Relaxed surfaces of LaInO3 (R-3)

Miller indices refer to the conventional cell with roughly a = 15.1 Å, c = 18.9 Å. A slab's termination, or an adsorbate's site, needn't be the most stable one. Unless it was free, the lattice is the bulk crystal's, which may come from another functional.

A (02-21) slab (32 In, 32 La and 96 O atoms), relaxed in r2SCAN with the first 72 atoms held:
160
Lattice="15.0757 0 0 -7.5378 13.4241 0 0 0 27.3162" pbc="T T F"
O 11.898 2.408 11.438
O 5.666 5.877 11.397
O -3.366 9.048 11.388
O -1.796 12.283 11.398
O 9.453 5.853 11.467
O -0.209 2.227 11.706
O -2.216 5.661 11.693
In -1.644 7.868 11.848
La 7.416 11.225 11.842
In 11.075 4.458 11.95
La 9.59 8.104 11.896
In 1.778 8.23 11.89
La 9.76 1.183 12.132
La 0 4.596 12.153
La 7.538 4.596 12.153
La 5.316 8.009 12.174
La -3.769 11.308 12.153
La 3.769 11.308 12.153
In 13.298 0.961 12.416
La 5.486 1.088 12.411
In 4.001 4.733 12.357
In 1.644 1.323 12.458
La 0.122 11.391 12.464
O 2.216 3.531 12.613
O 0.209 6.965 12.6
O 5.623 3.339 12.839
O 3.366 0.143 12.919
O 9.41 3.315 12.909
O 3.178 6.783 12.868
O -5.742 10.333 12.909
O 7.675 0.421 13.127
O 5.648 10.28 13.062
O -7.439 13.252 13.06
O 11.501 0.026 13.261
O 1.985 10 13.321
O -2.152 8.244 13.995
O 11.199 4.97 14.113
O 9.576 7.703 14.295
O -0.094 4.516 14.477
O 7.495 4.801 14.535
O 5.636 7.626 14.519
O 13.438 1.51 14.576
O -3.337 11.372 14.616
O 1.737 1.454 14.738
O 4.206 4.784 14.653
O -0.33 11.436 14.83
La -0.17 6.931 14.945
O 5.33 1.2 14.963
In 9.435 3.812 15.044
In 3.422 0.038 15.11
In 5.897 3.393 15.057
La 2.055 3.784 15.073
In 0 0.182 15.241
In 7.538 0.182 15.241
In -3.769 6.894 15.241
In 3.769 6.894 15.241
La -5.361 10.071 15.209
La 12.899 3.716 15.272
In 11.654 0.325 15.372
In -1.897 9.975 15.437
La 5.483 10.003 15.409
In 1.64 10.394 15.424
La 7.708 6.856 15.536
O 2.208 12.587 15.518
O 7.868 2.351 15.652
O 5.801 12.333 15.744
O 3.331 9.003 15.828
O 10.875 2.416 15.866
O 0.043 8.986 15.947
O -5.9 12.277 15.906
O 1.901 6.161 15.962
O 7.632 9.272 16.005
O 5.456 3.705 8.05
O 7.498 0.028 8.186
O 7.535 13.407 8.238
O 3.572 0.372 8.288
O 2.089 3.179 8.275
O -1.603 10.242 8.54
O 1.811 10.182 8.535
O 11.717 0.029 8.61
La 7.336 2.341 8.632
O 13.164 3.036 8.596
O 4.19 6.934 8.714
O 7.344 6.988 8.746
O 5.253 10.076 8.816
La 1.983 12.581 8.783
In 3.931 2.441 8.911
La 2.272 5.421 8.931
In 5.925 12.249 8.927
In 3.418 8.872 9.022
In -5.672 12.601 8.968
La -2.114 12.572 8.975
In 7.093 9.002 9.134
La 0.236 2.155 9.212
La -2.059 5.349 9.222
In 5.714 5.495 9.226
In 0.043 9.091 9.21
In 11.485 2.152 9.311
In 9.188 5.919 9.343
O 10.227 7.766 9.288
In -3.283 9.164 9.265
O 7.818 10.966 9.403
O 10.83 4.48 9.546
O -1.617 7.674 9.541
O -4.198 11.168 9.62
O 9.498 1.588 9.701
O 7.68 4.434 9.691
O 1.588 7.663 9.716
O 0.122 4.746 9.776
O 5.636 1.54 9.991
O 3.789 4.315 10.238
O 1.691 0.559 10.511
O 5.585 12.6 11.036
O 3.554 9.188 11.105
O 1.887 12.344 11.142
O 7.398 8.736 11.232
O -0.102 9.366 11.322
O -2.044 6.082 16.222
O -3.62 8.784 16.267
O 9.722 5.563 16.398
O 5.489 3.635 17.118
O 3.573 0.368 17.207
O -0.167 0.611 17.344
O -0.183 13.299 17.316
O 4.361 6.92 17.398
O 1.94 3.477 17.46
O -1.913 3.407 17.627
O -1.745 10.443 17.575
O 11.773 0.185 17.715
O 1.875 10.474 17.689
O 7.223 6.99 17.888
In 3.532 8.921 17.935
O 5.251 10.158 17.949
In 5.962 12.442 17.852
La 2.009 12.751 17.96
In -5.83 12.848 18.05
La 7.302 2.295 18.159
La -2.362 12.576 18.219
La 11.052 2.66 18.265
In 5.754 5.441 18.278
La 0.009 9.057 18.328
In -3.611 9.192 18.34
La 2.249 5.752 18.39
La 7.688 9.284 18.415
O -4.464 11.11 18.436
In 9.192 5.92 18.474
La 0.173 2.627 18.585
La -2.053 5.744 18.595
La 3.746 2.429 18.712
O 9.694 8.018 18.687
O 7.608 11.595 18.735
O 9.329 1.389 18.943
O 7.676 4.529 18.886
O 2.004 8.029 19.003
O 10.91 4.838 19.086
O 0.061 5.025 19.102
O -2.012 8.05 19.063
O 5.598 1.185 19.245
O 1.848 1.154 19.334
O 4.101 4.72 19.363

A (02-21) slab (32 In, 32 La and 96 O atoms), relaxed in r2SCAN with the first 66 atoms held:
160
Lattice="15.0757 0 0 -7.5378 13.4241 0 0 0 27.8731" pbc="T T F"
In -1.644 7.868 11.73
La 7.416 11.225 11.725
In 11.075 4.458 11.832
La 9.59 8.104 11.778
In 1.778 8.23 11.772
La 9.76 1.183 12.015
La 0 4.596 12.035
La 7.538 4.596 12.035
La -3.769 11.308 12.035
La 3.769 11.308 12.035
La 5.316 8.009 12.056
In 4.001 4.733 12.239
In 13.298 0.961 12.299
La 5.486 1.088 12.293
In 1.644 1.323 12.341
La 0.122 11.391 12.346
O 2.216 3.531 12.495
O 0.209 6.965 12.483
O 5.623 3.339 12.721
O 3.366 0.143 12.801
O 9.41 3.315 12.791
O 3.178 6.783 12.751
O -5.742 10.333 12.791
O 5.648 10.28 12.945
O -7.439 13.252 12.943
O 7.675 0.421 13.009
O 11.501 0.026 13.143
O 1.985 10 13.203
O -2.152 8.244 13.878
O 11.199 4.97 13.995
O 9.576 7.703 14.177
O -0.094 4.516 14.359
O 7.495 4.801 14.417
O 5.636 7.626 14.401
O 13.438 1.51 14.458
O 4.206 4.784 14.536
O -3.337 11.372 14.498
O 1.737 1.454 14.62
O -0.33 11.436 14.712
O 5.33 1.2 14.846
La -0.17 6.931 14.827
In 5.897 3.393 14.94
In 9.435 3.812 14.927
In 3.422 0.038 14.992
La 2.055 3.784 14.955
In 0 0.182 15.123
In 7.538 0.182 15.123
In -3.769 6.894 15.123
In 3.769 6.894 15.123
La -5.361 10.071 15.092
La 12.899 3.716 15.155
In 11.654 0.325 15.254
In -1.897 9.975 15.319
La 5.483 10.003 15.291
In 1.64 10.394 15.306
La 7.708 6.856 15.419
O 2.208 12.587 15.4
O 7.868 2.351 15.534
O 5.801 12.333 15.626
O 10.875 2.416 15.748
O 3.331 9.003 15.71
O 1.901 6.161 15.845
O 0.043 8.986 15.829
O -5.9 12.277 15.788
O 7.632 9.272 15.887
O -2.038 6.084 16.069
O 7.51 -0.001 8.017
O 3.503 0.214 8.004
O 2.104 3.187 8.139
O -0.021 0.064 8.227
O 1.791 10.17 8.34
O 13.092 3.098 8.376
O -1.625 10.22 8.365
O 11.675 0.107 8.47
O 4.187 6.958 8.495
La 7.441 2.201 8.554
O 7.343 7.099 8.571
O 5.238 10.138 8.641
La 2.005 12.524 8.657
La 2.254 5.415 8.825
In 5.878 12.312 8.82
La -2.137 12.491 8.791
In -5.698 12.615 8.838
In 3.403 8.9 8.876
La 0.095 2.281 9.036
La -2.147 5.408 9.024
In 7.094 9.103 8.993
In 3.53 2.07 9.136
In 11.404 2.241 9.136
O 10.688 4.465 9.073
In 9.146 5.936 9.129
O 10.257 7.743 9.129
In 0.037 9.075 9.067
In 5.724 5.757 9.236
In -3.288 9.157 9.164
O 7.822 11.049 9.249
O 7.432 4.47 9.257
O -1.611 7.688 9.389
O 9.401 1.612 9.542
O 1.609 7.655 9.536
O -4.24 11.168 9.532
O 0.114 4.763 9.585
O 5.538 1.606 9.665
O 4.024 4.324 9.929
O 2.074 0.923 10.259
O 3.556 9.181 10.937
O 5.583 12.611 10.894
O 1.892 12.339 10.957
O 7.401 8.763 11.055
O -1.794 12.309 11.136
O -0.084 9.363 11.157
O 11.794 2.456 11.255
O -2.277 5.605 11.346
O 9.435 5.811 11.26
O 5.76 5.907 11.32
O -3.338 9.035 11.293
O -0.276 2.234 11.442
O -3.615 8.799 16.104
O 9.715 5.607 16.204
O 3.637 0.333 17.049
O 5.529 3.634 16.97
O 0.022 0.78 17.097
O 4.312 6.813 17.225
O -0.2 13.298 17.173
O 1.989 3.493 17.277
O 11.633 0.106 17.389
O -1.832 3.512 17.379
O -1.742 10.468 17.418
O 1.867 10.435 17.545
O 7.217 6.964 17.695
In 3.511 8.806 17.824
O 5.312 9.77 17.819
La 1.983 12.731 17.868
In -5.809 12.85 17.928
In 6.035 13.033 17.996
La 7.401 2.321 18.089
In 5.756 5.434 18.155
La -0.009 9.061 18.238
In -3.658 9.177 18.21
La -2.345 12.583 18.169
La 2.214 5.677 18.297
In 9.228 5.887 18.334
La 7.561 9.336 18.294
O -4.457 11.111 18.297
La 11.397 2.417 18.437
La 3.759 2.428 18.541
La -2.064 5.712 18.469
O 9.665 8.003 18.494
O 7.526 11.687 18.493
La 0.086 2.575 18.659
O 9.376 1.358 18.83
O 7.668 4.556 18.787
O 10.934 4.791 18.921
O 1.947 7.977 18.865
O -2.037 8.061 18.897
O 0.042 5.024 19.041
O 5.651 1.21 19.108
O 1.94 1.113 19.203
O 4.114 4.7 19.244
O 13.258 1.29 19.296

A (0001) slab (32 In, 32 La and 96 O atoms), relaxed in r2SCAN with the first 71 atoms held:
160
Lattice="15.0757 0 0 -7.5378 13.0559 0 0 0 27.1944" pbc="T T F"
O 10.875 0.133 11.177
O 2.216 3.572 11.177
O 9.523 9.351 11.177
O 0.094 6.576 11.358
O -1.89 9.687 11.358
O 1.796 9.849 11.358
In 5.897 1.215 11.84
In 11.075 4.5 11.84
In 5.641 7.341 11.84
La -2.055 7.377 11.857
La 2.177 7.588 11.857
La -0.122 11.147 11.857
La 0 4.352 12.036
La 7.538 4.352 12.036
La -3.769 10.88 12.036
La 3.769 10.88 12.036
La 12.899 1.116 12.215
La 2.055 1.327 12.215
In 9.435 1.363 12.232
In 4.001 4.204 12.232
In 9.178 7.489 12.232
La 7.66 10.613 12.215
O -0.094 2.128 12.713
O 5.742 11.911 12.713
O -5.648 12.073 12.713
O -2.216 5.132 12.894
O 4.201 8.571 12.894
O -1.985 12.409 12.894
O 4.206 2.048 13.025
O 7.495 2.165 13.003
O 11.199 2.619 13.025
O 9.453 5.408 13.003
O 5.666 5.482 13.003
O 7.208 8.389 13.025
O 1.638 7.644 14.17
O -1.737 7.816 14.17
O 0.099 10.652 14.17
O 9.689 0.56 14.337
O 3.178 4.385 14.337
O 9.746 8.111 14.337
O 0.209 4.697 14.422
O -3.575 10.527 14.422
O 3.366 10.888 14.422
O 13.037 1.019 14.752
O 1.901 1.256 14.752
O 7.675 10.781 14.752
In -1.644 5.702 15.033
In 3.422 8.781 15.033
In -1.778 11.629 15.033
In 3.769 2.176 15.211
In 11.307 2.176 15.211
La -0.17 2.468 15.15
In 0 8.704 15.211
In 7.538 8.704 15.211
La 5.486 11.675 15.15
La -5.316 11.969 15.15
La 7.708 1.884 15.271
La 5.316 5.439 15.271
La 9.59 5.733 15.271
In 1.778 5.779 15.389
In -3.422 8.626 15.389
In 1.644 11.706 15.389
O 5.636 3.096 15.669
O 9.576 3.333 15.669
O 7.401 6.627 15.669
O -3.366 6.519 16
O 3.575 6.881 16
O -0.209 12.711 16
O -2.152 3.792 16.084
O 5.33 9.297 16.084
O -3.178 13.023 16.084
O 0.032 2.05 7.95
O -5.778 12.003 7.95
O 5.746 12.058 7.95
O 11.574 1.953 8.148
O 3.442 2.056 8.148
O 7.597 9.047 8.148
O 7.633 2.086 8.362
O 5.528 5.402 8.362
O 9.452 5.567 8.362
O 2.249 4.999 8.496
O -4.333 8.609 8.496
O 2.084 12.504 8.496
In 0 0 8.696
La 5.45 2.98 8.673
La 9.77 3.23 8.673
La 7.394 6.846 8.673
In 3.293 0.096 8.89
In 13.346 2.803 8.89
La 0.287 6.222 8.908
La -2.293 9.697 8.908
La 2.006 10.193 8.908
In 5.975 10.156 8.89
In 1.672 2.974 9.002
In -5.798 10.121 9.002
In 4.126 13.017 9.002
In 7.661 0.131 9.083
In 3.821 6.356 9.083
In 11.132 6.569 9.083
O -1.885 7.338 9.161
O 2.125 7.755 9.161
O -0.241 11.019 9.161
O -0.274 4.152 9.662
O 4.079 10.742 9.662
O -3.805 11.217 9.662
O 5.403 0.608 9.76
O 11.848 4.376 9.76
O 5.362 8.073 9.76
O 1.655 0.914 9.975
O 13.457 0.976 9.975
O 7.502 11.166 9.975
O 9.403 3.206 10.971
O 5.613 3.309 10.971
O 7.598 6.541 10.971
O 7.874 0.289 11.179
O 3.851 6.093 11.179
O 10.889 6.674 11.179
O -0.106 6.761 16.283
O 1.736 9.584 16.283
O -1.63 9.767 16.283
O 11.339 1.701 17.283
O 3.341 2.386 17.283
O 7.933 8.97 17.283
O -0.075 1.894 17.38
O 5.935 12.044 17.38
O -5.86 12.173 17.38
O 2.017 5.002 17.501
O -4.214 8.808 17.501
O 2.197 12.301 17.501
O 7.696 2.236 17.837
O 5.626 5.273 17.837
O 9.291 5.547 17.837
La 5.448 2.91 18.104
La 9.831 3.263 18.104
La 7.334 6.882 18.104
In 3.448 0.152 18.218
In 13.22 2.91 18.218
In 5.945 9.994 18.218
In 1.51 3.003 18.27
In -5.692 10.246 18.27
In 4.182 12.862 18.27
La -3.645 6.53 18.356
La 3.705 6.635 18.356
La -0.061 12.948 18.356
La 0.064 6.276 18.599
La -2.135 9.863 18.599
La 2.071 9.973 18.599
O 5.4 0.731 18.873
O 11.742 4.311 18.873
O 5.471 8.014 18.873
La 0 0 19.021
O -0.193 4.047 19.069
O -1.824 7.632 19.122
O 1.84 7.66 19.122
O -0.016 10.82 19.122
O 4.13 10.865 19.069
O -3.937 11.2 19.069
O 12.974 1.095 19.386
O 1.999 1.273 19.386
O 7.641 10.688 19.386

A (01-12) slab (32 In, 32 La and 96 O atoms), relaxed in r2SCAN with the first 60 atoms held:
160
Lattice="10.7738 0 0 0 15.0757 0 0 0 29.6502" pbc="T T F"
In 2.3 1.897 11.897
O 6.687 4.172 11.902
La 2.338 9.593 11.904
La 2.509 5.361 12.029
O 6.347 7.439 11.966
La 7.989 12.854 11.95
O 1.197 15.033 12.047
O 1.279 11.744 12.134
O 9.455 2.038 13.513
La 5.163 14.954 13.522
O 8.84 5.386 13.578
La 10.461 7.368 13.603
O 3.533 13.09 13.617
O 3.91 9.427 13.668
O 9.647 13.174 13.653
La 5.274 3.769 13.824
In 10.661 3.769 13.824
O 4.042 5.742 13.764
La 5.274 11.307 13.824
In 10.661 11.307 13.824
O 6.506 1.796 13.884
La 0.087 0.17 14.045
O 0.901 9.439 13.996
O 7.015 9.523 14.031
O 6.637 13.186 13.98
O 1.707 2.152 14.071
O 1.092 5.499 14.136
La 5.384 7.66 14.126
O 9.269 10.869 15.515
La 8.039 2.177 15.62
O 9.351 7.581 15.602
O 4.2 0.099 15.682
O 3.861 3.366 15.747
La 2.558 9.76 15.698
La 8.209 13.021 15.744
O 9.15 0.094 15.813
In 8.248 5.641 15.751
O 1.156 11.898 15.832
In 2.903 13.298 15.804
O 9.73 3.877 15.851
O 6.633 4.201 15.879
La 2.796 5.486 15.872
O 1.458 14.867 15.947
In 2.63 1.644 16.046
In 7.898 9.178 15.981
O 4.153 11.501 15.96
O 6.703 7.208 16.091
O 3.753 7.675 16.077
O 6.154 9.746 17.315
O 0.91 2.216 17.438
In 10.543 11.075 17.426
O 6.492 13.339 17.354
O 6.631 1.638 17.455
In 5.203 3.422 17.482
O 1.197 5.623 17.513
O 1.257 9.41 17.557
In 5.161 0 17.671
La 10.548 0 17.671
In 5.161 7.538 17.671
La 10.548 7.538 17.671
O 8.394 3.283 7.506
La 8.048 9.805 7.888
O 9.474 14.941 7.852
La 8.212 5.417 8.005
O 9.031 7.708 8.019
O 4.561 7.568 8.099
O 3.95 10.841 8.068
La 3.018 2.468 8.153
O 4.436 4.171 8.231
O 1.789 7.439 8.229
In 8.035 1.481 8.346
La 3.401 13.031 8.314
In 3.209 5.919 8.44
O 9.564 11.357 8.43
O 3.794 0.29 8.461
In 3.031 9.075 8.547
O 6.786 11.816 8.46
In 8.316 13.263 8.463
O 6.852 14.826 8.591
O 1.638 4.421 8.725
O 1.529 13.087 9.614
O 6.767 5.783 9.681
La 10.725 7.607 9.693
La 0.182 15.072 9.674
O 1.585 1.924 9.815
O 6.23 2.22 9.77
O 6.937 9.207 9.764
O 1.157 9.773 9.763
In 5.428 10.938 9.843
In 0.064 3.591 9.898
In 5.346 0.252 9.996
O 9.435 1.956 10.016
O 9.559 5.281 9.978
In 5.508 7.553 10.009
In 5.368 4.147 10.2
In 0.01 11.532 10.229
O 9.471 13.362 10.301
O 4.064 5.947 10.408
O 4.152 9.271 10.414
O 4.301 12.776 10.394
O 3.834 0.32 11.563
In 7.933 5.898 11.608
O 9.109 7.708 11.646
O 6.792 14.974 11.611
O 1.334 7.425 11.704
O 6.414 11.091 11.721
In 2.604 13.435 11.695
La 7.805 2.027 11.775
O 3.885 3.331 11.756
O 0.794 3.634 11.868
In 7.705 9.318 11.881
O 9.406 10.721 11.89
In 10.572 4.004 17.828
O 9.042 5.694 17.819
O 4.22 5.331 17.899
O 9.093 9.47 17.919
In 5.118 11.652 17.867
O 9.417 12.853 17.9
O 3.656 13.478 17.917
O 3.818 1.745 18.027
O 3.636 7.766 19.157
In 7.648 13.384 19.235
In 2.528 5.8 19.266
O 3.652 10.904 19.329
O 8.875 0.244 19.403
O 9.136 3.304 19.43
O 6.201 3.642 19.406
O 6.519 7.407 19.351
O 0.74 11.239 19.405
In 7.44 1.808 19.516
In 2.197 9.363 19.46
O 6.106 14.917 19.613
O 1.165 4.137 19.664
La 7.463 9.611 19.66
O 6.361 11.649 19.654
O 1.075 15.026 19.677
La 2.2 2.009 19.772
La 7.799 5.436 19.825
O 0.979 7.455 19.77
La 2.341 13.033 19.89
O 3.543 5.267 21.037
In 10.209 11.554 21.026
O 8.669 12.952 21.029
In 10.427 3.847 21.087
La 4.885 7.256 21.193
O 9.634 9.569 21.242
O 3.888 1.618 21.368
O 9.817 5.774 21.426
La 10.181 14.96 21.374
La 5.202 3.627 21.546
O 5.981 9.299 21.545
La 4.462 10.881 21.499
O 4.045 13.151 21.507
O 6.861 1.821 21.594
O 2.483 9.185 21.591
O 0.291 2.03 21.661
O 6.358 5.587 21.688
O 0.672 13.043 21.74
La 5.361 15.063 21.709
La 0.264 7.865 21.756

A (11-20) slab (32 In, 32 La and 96 O atoms), relaxed in r2SCAN with the first 73 atoms held:
160
Lattice="10.7738 0 0 0.4525 15.389 0 0 0 31.2543" pbc="T T F"
In 10.996 7.94 12.03
In 5.429 0.189 12.145
O 4.087 1.925 12.201
O 4.141 5.902 12.23
O 9.721 9.851 12.235
O 9.844 13.549 12.389
La 3.011 9.668 13.345
O 1.136 0.234 13.351
La 8.265 2.052 13.39
O 1.934 3.601 13.415
O 6.607 8.051 13.359
O 9.682 4.159 13.528
La 7.978 5.895 13.514
La 2.791 13.462 13.512
O 7.467 11.335 13.581
In 2.526 5.775 13.67
O 9.577 7.536 13.652
O 1.709 7.809 13.694
O 1.353 11.37 13.665
O 4.363 11.698 13.677
O 6.732 3.787 13.771
In 8.097 13.522 13.789
O 4.508 15.071 13.83
O 6.857 0.216 13.929
In 2.857 1.626 13.923
In 8.35 9.385 13.926
O 4.071 6.114 15.237
La 0.313 3.626 15.397
O 4.205 9.289 15.43
La 5.837 11.24 15.445
O 9.542 13.665 15.358
O 9.376 1.858 15.473
O 4.427 1.989 15.468
O 9.803 9.764 15.524
La 0 0 15.567
In 5.387 0 15.567
O 1.423 5.625 15.61
La 0.226 7.695 15.567
In 5.613 7.695 15.567
La 5.39 4.149 15.688
O 7.021 6.1 15.704
La 10.913 11.763 15.737
O 6.8 13.4 15.666
O 1.85 13.531 15.66
O 1.685 1.724 15.776
O 7.156 9.275 15.897
In 2.876 6.004 17.207
In 8.37 13.763 17.211
O 4.37 15.173 17.204
O 6.718 0.318 17.304
In 3.129 1.867 17.345
O 9.517 7.58 17.439
O 4.494 11.602 17.362
O 6.863 3.691 17.456
O 9.873 4.019 17.468
O 1.649 7.853 17.482
In 8.701 9.614 17.463
La 8.436 1.927 17.622
O 3.759 4.054 17.552
La 3.249 9.494 17.619
O 1.545 11.23 17.605
O 9.293 11.788 17.718
La 2.961 13.337 17.743
La 8.215 5.721 17.789
O 4.619 7.338 17.775
O 10.09 15.155 17.782
O 1.382 1.84 18.745
O 1.505 5.538 18.898
O 7.086 9.487 18.904
O 7.139 13.464 18.933
In 5.797 15.2 18.989
O 4.379 1.712 19.141
In 0.23 7.449 19.104
La 10.976 7.701 7.877
O 9.208 5.987 7.991
O 10.029 9.803 7.959
O 1.726 13.455 8.022
O 9.588 1.997 8.123
O 1.401 5.753 8.117
La 11.146 15.342 8.058
La 10.545 4.166 8.338
O 2.042 9.181 8.265
La 1.029 11.184 8.44
O 1.268 0.242 9.803
O 4.177 3.739 9.817
In 2.947 13.625 9.779
O 9.7 15.216 9.768
In 8.361 6.259 9.868
O 4.115 7.495 9.869
In 3.293 9.389 9.935
La 8.682 9.715 9.922
O 3.555 11.586 9.867
La 2.789 5.634 10.016
O 7.177 8.012 10.042
O 7.21 11.509 10.025
O 10.201 11.792 10.008
In 8.721 1.981 10.07
O 1.306 3.449 10.107
La 2.998 1.817 10.176
O 10.089 7.567 10.152
O 9.239 4.136 10.355
La 8.486 13.348 10.398
O 4.463 14.849 10.543
O 6.934 1.739 11.191
O 1.55 9.613 11.23
O 6.987 5.695 11.362
In 5.613 7.549 11.436
O 1.623 13.281 11.397
La 5.53 11.675 11.528
O 4.643 9.501 11.639
In 0.46 15.12 11.596
La 5.52 3.898 11.654
O 10.003 1.729 11.757
In 0.219 3.908 11.869
O 1.102 5.889 11.873
In 11.069 11.483 11.899
O 6.842 13.715 11.983
O 10.16 9.466 19.198
In 0.27 3.678 19.25
La 5.376 3.871 19.347
In 11.096 11.474 19.345
La 5.738 11.6 19.369
O 1.19 13.493 19.374
O 6.577 5.999 19.451
In 5.663 7.91 19.513
In 10.773 0.148 19.672
O 4.38 9.632 19.702
O 9.51 2.229 19.752
O 4.371 13.591 19.752
O 9.521 6.07 20.082
O 6.48 0.426 20.733
O 2.076 11.165 20.673
O 1.441 7.921 20.863
La 8.579 9.753 20.888
O 9.7 11.763 20.91
In 2.616 13.289 21.048
La 2.732 1.877 21.08
O 1.221 3.681 21.124
O 7.204 3.739 21.14
La 2.315 5.711 21.124
O 4.202 7.215 21.055
La 8.31 13.542 21.149
O 2.052 15.325 21.149
In 7.757 5.852 21.217
In 2.971 9.338 21.24
O 9.751 15.293 21.173
In 8.207 1.716 21.302
O 4.128 4.074 21.355
O 7.141 7.947 21.421
O 6.873 11.329 21.465
In 5.468 7.649 22.64
O 3.735 12.727 22.667
In 5.77 0.261 22.76
O 4.286 1.624 22.916
O 4.406 9.4 22.932
La 5.718 3.569 23.002
O 6.424 5.87 23.077
O 6.772 13.742 23.09
O 7.228 1.761 23.158
La 5.452 11.766 23.238
